Relaxed surfaces of RuBaLa2 (R-3m)

Miller indices refer to the conventional cell with roughly a = 4.2 Å, c = 28.8 Å. A slab's termination, or an adsorbate's site, needn't be the most stable one. Unless it was free, the lattice is the bulk crystal's, which may come from another functional.

A (0001) slab with La2Ru beyond the crystal's formula (BaLa4Ru2, net moment 0.1 μB), relaxed in r2SCAN:
7
Lattice="4.2251 0 0 -2.1126 3.6591 0 0 0 29.029" pbc="T T F"
La 0 0 7.95
Ru 0 2.439 9.335
La 2.113 1.22 10.85
Ba 0 0 14.514
La 0 2.439 18.179
Ru 2.113 1.22 19.694
La 0 0 21.079

A (0001) slab with Ba beyond the crystal's formula (Ba2La2Ru, net moment 0.5 μB), relaxed in r2SCAN:
5
Lattice="4.2251 0 0 -2.1126 3.6591 0 0 0 26.1023" pbc="T T F"
Ba 0 0 7.959
La 0 2.439 11.587
Ru 2.113 1.22 13.051
La 0 0 14.516
Ba 0 2.439 18.144

A (0001) slab with Ba3 beyond the crystal's formula (Ba4La2Ru, net moment 1.4 μB), relaxed in r2SCAN:
7
Lattice="4.2251 0 0 -2.1126 3.6591 0 0 0 33.4781" pbc="T T F"
Ba 0 0 7.9
Ba 0 2.439 11.588
La 2.113 1.22 15.276
Ru 0 0 16.739
La 0 2.439 18.202
Ba 2.113 1.22 21.89
Ba 0 0 25.578
